Relaxed structures from a DFT study of a stack of pseudomorphic Al0.25Ga0.75N on GaN(0001)

They can include metastable forms and reference structures, such as a clean host or a free molecule. Learned potentials proposed many of the starting structures, and made any amorphous part.

A periodic cell (Al20Ga140N160), relaxed in r2SCAN:
320
Lattice="12.7344 0 0 0 11.0283 0 0 0 25.7721" pbc="T T T"
N -0.001 1.84 0.712
N 3.182 1.838 0.667
N 6.366 1.84 0.712
N 9.55 1.838 0.667
N 1.589 4.594 0.713
N 4.776 4.594 0.712
N 7.956 4.594 0.713
N 11.143 4.594 0.712
N -0.001 7.352 0.667
N 3.183 7.354 0.712
N 6.366 7.352 0.667
N 9.55 7.354 0.712
N 1.592 10.108 0.712
N 4.773 10.108 0.713
N 7.96 10.108 0.712
N 11.14 10.108 0.713
Ga 1.596 0.922 1.338
Ga 4.769 0.922 1.338
Ga 7.963 0.922 1.338
Ga 11.136 0.922 1.338
Ga 3.182 3.67 1.338
Ga 6.366 3.676 1.349
Ga 9.55 3.67 1.338
Ga 12.733 3.676 1.349
Ga 1.585 6.436 1.338
Ga 4.779 6.436 1.338
Ga 7.953 6.436 1.338
Ga 11.146 6.436 1.338
Ga -0.001 9.184 1.338
Ga 3.182 9.19 1.349
Ga 6.366 9.184 1.338
Ga 9.55 9.19 1.349
N 1.592 0.92 3.293
N 4.772 0.92 3.294
N 7.96 0.92 3.294
N 11.139 0.92 3.294
N 3.182 3.674 3.294
N 6.366 3.676 3.301
N 9.549 3.674 3.294
N 12.733 3.676 3.301
N 1.589 6.434 3.294
N 4.776 6.434 3.294
N 7.956 6.434 3.294
N 11.143 6.434 3.294
N 3.182 9.19 3.301
N 6.366 9.188 3.294
N 9.549 9.19 3.301
N 12.733 9.188 3.294
Ga -0.001 1.837 3.931
Ga 3.182 1.838 3.935
Ga 6.366 1.837 3.931
Ga 9.55 1.838 3.935
Ga 1.591 4.596 3.931
Ga 4.773 4.596 3.931
Ga 7.959 4.596 3.931
Ga 11.141 4.596 3.931
Ga -0.001 7.352 3.935
Ga 3.182 7.351 3.931
Ga 6.366 7.352 3.935
Ga 9.55 7.351 3.931
Ga 1.59 10.11 3.931
Ga 4.775 10.11 3.931
Ga 7.957 10.11 3.931
Ga 11.142 10.11 3.931
N -0.001 1.838 5.887
N 3.182 1.838 5.888
N 6.366 1.838 5.887
N 9.55 1.838 5.888
N 1.591 4.595 5.887
N 4.774 4.595 5.887
N 7.958 4.595 5.887
N 11.141 4.595 5.887
N -0.001 7.352 5.888
N 3.183 7.352 5.887
N 6.366 7.352 5.889
N 9.55 7.352 5.887
N 1.59 10.11 5.887
N 4.775 10.11 5.887
N 7.957 10.11 5.887
N 11.142 10.11 5.887
Ga 1.59 0.919 6.524
Ga 4.774 0.919 6.524
Ga 7.957 0.919 6.524
Ga 11.142 0.919 6.524
Ga 3.182 3.677 6.524
Ga 6.366 3.676 6.524
Ga 9.55 3.677 6.524
Ga 12.733 3.676 6.524
Ga 1.591 6.433 6.524
Ga 4.774 6.433 6.524
Ga 7.958 6.433 6.524
Ga 11.141 6.433 6.524
Ga -0.001 9.191 6.524
Ga 3.182 9.19 6.524
Ga 6.366 9.191 6.524
Ga 9.55 9.19 6.524
N 1.59 0.919 8.478
N 4.774 0.919 8.478
N 7.957 0.919 8.478
N 11.141 0.919 8.478
N 3.182 3.676 8.478
N 6.366 3.676 8.48
N 9.55 3.676 8.478
N 12.733 3.676 8.481
N 1.591 6.433 8.478
N 4.774 6.433 8.478
N 7.958 6.433 8.478
N 11.141 6.433 8.478
N 3.182 9.19 8.481
N 6.366 9.191 8.478
N 9.549 9.19 8.48
N 12.733 9.191 8.478
Ga -0.001 1.837 9.116
Ga 3.182 1.838 9.114
Ga 6.366 1.837 9.116
Ga 9.55 1.838 9.114
Ga 1.592 4.596 9.116
Ga 4.773 4.596 9.116
Ga 7.959 4.596 9.116
Ga 11.14 4.596 9.116
Ga -0.001 7.352 9.114
Ga 3.182 7.351 9.116
Ga 6.366 7.352 9.114
Ga 9.55 7.351 9.116
Ga 1.589 10.11 9.116
Ga 4.775 10.11 9.116
Ga 7.957 10.11 9.116
Ga 11.142 10.11 9.116
N -0.001 1.836 11.072
N 3.183 1.838 11.067
N 6.366 1.836 11.072
N 9.55 1.838 11.067
N 1.593 4.597 11.072
N 4.772 4.597 11.072
N 7.96 4.597 11.072
N 11.139 4.597 11.072
N 3.183 7.35 11.072
N 9.55 7.35 11.072
N -0.001 7.352 11.067
N 6.366 7.352 11.067
N 1.588 10.111 11.072
N 4.777 10.111 11.072
N 7.956 10.111 11.072
N 11.144 10.111 11.072
Ga 1.592 0.92 11.711
Ga 4.772 0.92 11.711
Ga 7.959 0.92 11.711
Ga 11.14 0.92 11.711
Ga -0.001 3.676 11.7
Ga 3.182 3.675 11.711
Ga 6.366 3.676 11.7
Ga 9.55 3.674 11.711
Ga 1.589 6.434 11.711
Ga 4.776 6.434 11.711
Ga 7.956 6.434 11.711
Ga 11.143 6.434 11.711
Ga -0.001 9.189 11.711
Ga 3.182 9.191 11.7
Ga 6.366 9.189 11.711
Ga 9.55 9.19 11.7
N 6.366 3.676 13.647
N 12.733 3.676 13.647
N 3.182 9.191 13.647
N 9.549 9.191 13.647
N 1.622 0.937 13.671
N 4.743 0.937 13.671
N 7.989 0.937 13.671
N 11.11 0.937 13.671
N 3.182 3.641 13.671
N 9.549 3.64 13.671
N 1.56 6.451 13.671
N 4.805 6.451 13.671
N 7.927 6.451 13.671
N 11.172 6.451 13.671
N 6.366 9.155 13.671
N 12.733 9.155 13.671
Ga -0.001 1.839 14.287
Al 3.182 1.838 14.274
Ga 6.366 1.839 14.287
Al 9.55 1.838 14.274
Ga 1.59 4.595 14.287
Ga 4.774 4.595 14.287
Ga 7.957 4.595 14.287
Ga 11.142 4.595 14.287
Al -0.001 7.352 14.274
Ga 3.183 7.353 14.287
Al 6.366 7.352 14.274
Ga 9.55 7.353 14.287
Ga 1.591 10.109 14.287
Ga 4.774 10.109 14.287
Ga 7.958 10.109 14.287
Ga 11.141 10.109 14.287
N 3.183 1.838 16.168
N 9.55 1.838 16.168
N -0.001 1.874 16.244
N 6.366 1.874 16.244
N 1.56 4.577 16.244
N 4.805 4.577 16.243
N 7.927 4.577 16.244
N 11.172 4.577 16.244
N -0.001 7.352 16.168
N 3.183 7.388 16.243
N 6.366 7.352 16.168
N 9.55 7.388 16.244
N 1.622 10.092 16.244
N 4.743 10.091 16.244
N 7.989 10.092 16.244
N 11.11 10.091 16.244
Ga 1.597 0.923 16.848
Ga 4.768 0.923 16.848
Ga 7.964 0.923 16.848
Ga 11.135 0.923 16.848
Ga 3.182 3.669 16.848
Al 6.366 3.676 16.844
Ga 9.549 3.669 16.848
Al 12.733 3.676 16.844
Ga 1.584 6.437 16.848
Ga 4.78 6.437 16.848
Ga 7.952 6.437 16.848
Ga 11.147 6.437 16.848
Al 3.182 9.19 16.844
Ga 6.366 9.183 16.848
Al 9.549 9.19 16.844
Ga 12.733 9.183 16.848
N 6.366 3.676 18.735
N 12.733 3.676 18.735
N 3.182 9.19 18.735
N 9.549 9.19 18.735
N 1.624 0.938 18.805
N 4.741 0.938 18.805
N 7.991 0.938 18.805
N 11.108 0.938 18.805
N 3.182 3.638 18.805
N 9.549 3.638 18.805
N 1.557 6.452 18.805
N 4.807 6.452 18.805
N 7.925 6.452 18.805
N 11.174 6.452 18.805
N 6.366 9.152 18.805
N 12.733 9.152 18.805
Ga -0.001 1.845 19.41
Al 3.182 1.838 19.409
Ga 6.366 1.845 19.41
Al 9.55 1.838 19.409
Ga 1.585 4.592 19.41
Ga 4.78 4.592 19.41
Ga 7.952 4.592 19.41
Ga 11.147 4.592 19.41
Al -0.001 7.352 19.409
Ga 3.182 7.359 19.41
Al 6.366 7.352 19.409
Ga 9.55 7.359 19.41
Ga 1.596 10.106 19.41
Ga 4.768 10.106 19.41
Ga 7.963 10.106 19.41
Ga 11.136 10.106 19.41
N 3.183 1.838 21.298
N 9.55 1.838 21.298
N -0.001 7.352 21.298
N 6.366 7.352 21.298
N -0.001 1.876 21.368
N 6.366 1.876 21.368
N 1.558 4.576 21.368
N 4.807 4.576 21.368
N 7.925 4.576 21.368
N 11.174 4.576 21.368
N 3.183 7.39 21.368
N 9.55 7.39 21.368
N 1.623 10.09 21.368
N 4.741 10.09 21.368
N 7.991 10.091 21.368
N 11.108 10.09 21.368
Ga 1.597 0.923 21.972
Ga 4.768 0.923 21.972
Ga 7.964 0.923 21.972
Ga 11.135 0.923 21.972
Ga 3.182 3.669 21.972
Al 6.366 3.676 21.973
Ga 9.55 3.669 21.972
Al 12.733 3.676 21.973
Ga 1.584 6.437 21.972
Ga 4.781 6.437 21.972
Ga 7.951 6.437 21.972
Ga 11.148 6.437 21.972
Ga -0.001 9.183 21.972
Al 3.182 9.19 21.973
Ga 6.366 9.183 21.972
Al 9.55 9.19 21.973
N 1.625 0.939 23.929
N 4.739 0.939 23.929
N 7.993 0.939 23.929
N 11.107 0.939 23.929
N 3.182 3.636 23.929
N 9.549 3.636 23.929
N 6.366 3.676 23.866
N 12.733 3.676 23.866
N 1.556 6.453 23.929
N 4.809 6.454 23.929
N 7.923 6.453 23.929
N 11.176 6.454 23.929
N 3.182 9.19 23.866
N 6.366 9.15 23.929
N 9.549 9.19 23.866
N 12.733 9.15 23.929
Ga -0.001 1.843 24.532
Al 3.182 1.838 24.541
Ga 6.366 1.843 24.532
Al 9.55 1.838 24.541
Ga 1.587 4.593 24.532
Ga 4.778 4.593 24.532
Ga 7.954 4.593 24.532
Ga 11.145 4.593 24.532
Al -0.001 7.352 24.541
Ga 3.182 7.357 24.532
Al 6.366 7.352 24.541
Ga 9.55 7.357 24.532
Ga 1.594 10.107 24.532
Ga 4.77 10.107 24.532
Ga 7.962 10.107 24.532
Ga 11.137 10.107 24.532

A periodic cell (Al20Ga140N160), relaxed in HSE06:
320
Lattice="12.7344 0 0 0 11.0283 0 0 0 25.7721" pbc="T T T"
N -0.001 1.84 0.712
N 3.182 1.838 0.667
N 6.366 1.84 0.712
N 9.55 1.838 0.667
N 1.589 4.594 0.712
N 4.776 4.594 0.712
N 7.956 4.594 0.712
N 11.143 4.594 0.712
N -0.001 7.352 0.668
N 3.183 7.354 0.712
N 6.366 7.352 0.668
N 9.55 7.354 0.712
N 1.593 10.108 0.712
N 4.772 10.108 0.712
N 7.96 10.108 0.712
N 11.139 10.108 0.712
Ga 1.595 0.922 1.335
Ga 4.769 0.922 1.335
Ga 7.963 0.922 1.335
Ga 11.136 0.922 1.335
Ga 3.182 3.671 1.335
Ga 6.366 3.676 1.348
Ga 9.55 3.671 1.335
Ga 12.733 3.676 1.348
Ga 1.586 6.436 1.335
Ga 4.779 6.436 1.335
Ga 7.953 6.436 1.335
Ga 11.146 6.436 1.335
Ga -0.001 9.185 1.335
Ga 3.182 9.19 1.348
Ga 6.366 9.185 1.335
Ga 9.55 9.19 1.348
N 1.592 0.92 3.293
N 4.772 0.92 3.293
N 7.96 0.92 3.293
N 11.139 0.92 3.293
N 3.182 3.674 3.293
N 6.366 3.676 3.301
N 9.549 3.674 3.293
N 12.733 3.676 3.301
N 1.589 6.434 3.293
N 4.776 6.434 3.293
N 7.956 6.434 3.293
N 11.143 6.434 3.293
N 3.182 9.19 3.301
N 6.366 9.188 3.293
N 9.549 9.19 3.301
N 12.733 9.188 3.293
Ga -0.001 1.837 3.93
Ga 3.182 1.838 3.933
Ga 6.366 1.837 3.93
Ga 9.55 1.838 3.933
Ga 1.591 4.596 3.93
Ga 4.773 4.596 3.93
Ga 7.959 4.596 3.93
Ga 11.14 4.596 3.93
Ga -0.001 7.352 3.933
Ga 3.182 7.351 3.93
Ga 6.366 7.352 3.933
Ga 9.55 7.351 3.93
Ga 1.59 10.11 3.93
Ga 4.775 10.11 3.93
Ga 7.957 10.11 3.93
Ga 11.142 10.11 3.93
N -0.001 1.838 5.887
N 3.182 1.838 5.888
N 6.366 1.838 5.887
N 9.55 1.838 5.888
N 1.591 4.596 5.887
N 4.774 4.596 5.887
N 7.958 4.596 5.887
N 11.141 4.596 5.887
N -0.001 7.352 5.888
N 3.183 7.352 5.887
N 6.366 7.352 5.888
N 9.55 7.352 5.887
N 1.59 10.11 5.887
N 4.775 10.11 5.887
N 7.957 10.11 5.887
N 11.142 10.11 5.887
Ga 1.59 0.919 6.523
Ga 4.774 0.919 6.523
Ga 7.957 0.919 6.523
Ga 11.142 0.919 6.523
Ga 3.182 3.677 6.523
Ga 6.366 3.676 6.523
Ga 9.55 3.677 6.523
Ga 12.733 3.676 6.523
Ga 1.591 6.433 6.523
Ga 4.774 6.433 6.523
Ga 7.958 6.433 6.523
Ga 11.141 6.433 6.523
Ga -0.001 9.191 6.523
Ga 3.182 9.19 6.523
Ga 6.366 9.191 6.523
Ga 9.55 9.19 6.523
N 1.59 0.919 8.479
N 4.774 0.919 8.479
N 7.957 0.919 8.479
N 11.141 0.919 8.479
N 3.182 3.676 8.479
N 6.366 3.676 8.481
N 9.55 3.676 8.479
N 12.733 3.676 8.481
N 1.591 6.433 8.479
N 4.774 6.433 8.479
N 7.958 6.433 8.479
N 11.141 6.433 8.479
N 3.182 9.19 8.481
N 6.366 9.191 8.479
N 9.549 9.19 8.481
N 12.733 9.191 8.479
Ga -0.001 1.837 9.116
Ga 3.182 1.838 9.114
Ga 6.366 1.837 9.116
Ga 9.55 1.838 9.114
Ga 1.592 4.596 9.116
Ga 4.773 4.596 9.116
Ga 7.959 4.596 9.116
Ga 11.14 4.596 9.116
Ga -0.001 7.352 9.114
Ga 3.182 7.351 9.116
Ga 6.366 7.352 9.114
Ga 9.55 7.351 9.116
Ga 1.589 10.11 9.116
Ga 4.775 10.11 9.116
Ga 7.957 10.11 9.116
Ga 11.142 10.11 9.116
N -0.001 1.836 11.073
N 3.183 1.838 11.068
N 6.366 1.835 11.073
N 9.55 1.838 11.068
N 1.593 4.597 11.073
N 4.772 4.597 11.073
N 7.96 4.597 11.073
N 11.139 4.597 11.073
N 3.183 7.35 11.073
N 9.55 7.35 11.073
N -0.001 7.352 11.068
N 6.366 7.352 11.068
N 1.588 10.111 11.073
N 4.777 10.111 11.073
N 7.955 10.111 11.073
N 11.144 10.111 11.073
Ga 1.593 0.92 11.711
Ga 4.772 0.92 11.711
Ga 7.96 0.92 11.711
Ga 11.139 0.92 11.711
Ga -0.001 3.676 11.7
Ga 3.182 3.674 11.711
Ga 6.366 3.676 11.7
Ga 9.55 3.674 11.711
Ga 1.589 6.434 11.711
Ga 4.776 6.435 11.711
Ga 7.956 6.434 11.711
Ga 11.143 6.435 11.711
Ga -0.001 9.188 11.711
Ga 3.182 9.191 11.7
Ga 6.366 9.188 11.711
Ga 9.55 9.19 11.7
N 6.366 3.676 13.648
N 12.733 3.676 13.648
N 3.182 9.19 13.648
N 9.549 9.19 13.648
N 1.621 0.937 13.672
N 4.744 0.936 13.672
N 7.988 0.937 13.672
N 11.111 0.936 13.672
N 3.182 3.642 13.672
N 9.549 3.641 13.672
N 1.56 6.451 13.672
N 4.804 6.451 13.672
N 7.928 6.451 13.672
N 11.171 6.451 13.672
N 6.366 9.156 13.672
N 12.733 9.156 13.672
Ga -0.001 1.84 14.289
Al 3.182 1.838 14.275
Ga 6.366 1.84 14.288
Al 9.55 1.838 14.275
Ga 1.589 4.594 14.289
Ga 4.776 4.595 14.288
Ga 7.956 4.594 14.288
Ga 11.143 4.594 14.288
Al -0.001 7.352 14.275
Ga 3.183 7.354 14.288
Al 6.366 7.352 14.275
Ga 9.55 7.354 14.288
Ga 1.592 10.109 14.288
Ga 4.773 10.108 14.289
Ga 7.959 10.108 14.288
Ga 11.14 10.108 14.289
N 3.183 1.838 16.17
N 9.55 1.838 16.17
N -0.001 1.873 16.245
N 6.366 1.873 16.245
N 1.56 4.578 16.245
N 4.804 4.578 16.245
N 7.927 4.578 16.245
N 11.172 4.578 16.245
N -0.001 7.352 16.17
N 3.183 7.387 16.245
N 6.366 7.352 16.17
N 9.55 7.387 16.245
N 1.621 10.092 16.245
N 4.744 10.092 16.245
N 7.988 10.092 16.245
N 11.111 10.092 16.245
Ga 1.598 0.923 16.848
Ga 4.767 0.923 16.848
Ga 7.965 0.923 16.848
Ga 11.134 0.923 16.848
Ga 3.182 3.668 16.848
Al 6.366 3.676 16.844
Ga 9.549 3.668 16.848
Al 12.733 3.676 16.845
Ga 1.583 6.437 16.848
Ga 4.781 6.438 16.848
Ga 7.95 6.438 16.848
Ga 11.149 6.438 16.848
Al 3.182 9.19 16.844
Ga 6.366 9.182 16.848
Al 9.549 9.19 16.844
Ga 12.733 9.182 16.848
N 6.366 3.676 18.737
N 12.733 3.676 18.737
N 3.182 9.19 18.737
N 9.549 9.19 18.737
N 1.623 0.938 18.806
N 4.742 0.938 18.806
N 7.99 0.938 18.806
N 11.109 0.938 18.806
N 3.182 3.639 18.806
N 9.549 3.639 18.806
N 1.558 6.452 18.806
N 4.807 6.452 18.806
N 7.925 6.452 18.806
N 11.174 6.452 18.806
N 6.366 9.153 18.806
N 12.733 9.153 18.806
Ga -0.001 1.846 19.41
Al 3.182 1.838 19.409
Ga 6.366 1.846 19.41
Al 9.55 1.838 19.409
Ga 1.584 4.591 19.41
Ga 4.781 4.591 19.41
Ga 7.951 4.591 19.41
Ga 11.148 4.591 19.41
Al -0.001 7.352 19.409
Ga 3.182 7.36 19.41
Al 6.366 7.352 19.409
Ga 9.55 7.36 19.41
Ga 1.597 10.106 19.41
Ga 4.767 10.105 19.41
Ga 7.965 10.106 19.41
Ga 11.134 10.105 19.41
N 3.183 1.838 21.299
N 9.55 1.838 21.299
N -0.001 7.352 21.299
N 6.366 7.352 21.299
N -0.001 1.875 21.368
N 6.366 1.875 21.368
N 1.558 4.577 21.368
N 4.806 4.577 21.368
N 7.926 4.577 21.368
N 11.174 4.577 21.368
N 3.183 7.39 21.368
N 9.55 7.39 21.368
N 1.623 10.091 21.368
N 4.742 10.091 21.368
N 7.99 10.091 21.368
N 11.109 10.091 21.368
Ga 1.598 0.924 21.971
Ga 4.767 0.923 21.971
Ga 7.965 0.924 21.971
Ga 11.134 0.923 21.971
Ga 3.182 3.668 21.971
Al 6.366 3.676 21.972
Ga 9.55 3.668 21.971
Al 12.733 3.676 21.972
Ga 1.583 6.438 21.971
Ga 4.782 6.438 21.971
Ga 7.95 6.438 21.971
Ga 11.149 6.438 21.971
Ga -0.001 9.182 21.971
Al 3.182 9.19 21.972
Ga 6.366 9.182 21.971
Al 9.55 9.19 21.972
N 1.625 0.939 23.928
N 4.74 0.939 23.928
N 7.992 0.939 23.928
N 11.107 0.939 23.928
N 3.182 3.637 23.928
N 9.549 3.637 23.928
N 6.366 3.676 23.866
N 12.733 3.676 23.866
N 1.556 6.453 23.928
N 4.808 6.453 23.928
N 7.923 6.453 23.928
N 11.176 6.453 23.928
N 3.182 9.19 23.866
N 6.366 9.151 23.928
N 9.549 9.19 23.866
N 12.733 9.151 23.928
Ga -0.001 1.843 24.53
Al 3.182 1.838 24.54
Ga 6.366 1.843 24.53
Al 9.55 1.838 24.54
Ga 1.586 4.593 24.53
Ga 4.779 4.593 24.53
Ga 7.953 4.593 24.53
Ga 11.146 4.593 24.53
Al -0.001 7.352 24.54
Ga 3.182 7.357 24.53
Al 6.366 7.352 24.54
Ga 9.55 7.357 24.53
Ga 1.595 10.107 24.53
Ga 4.77 10.107 24.53
Ga 7.962 10.107 24.53
Ga 11.137 10.107 24.53
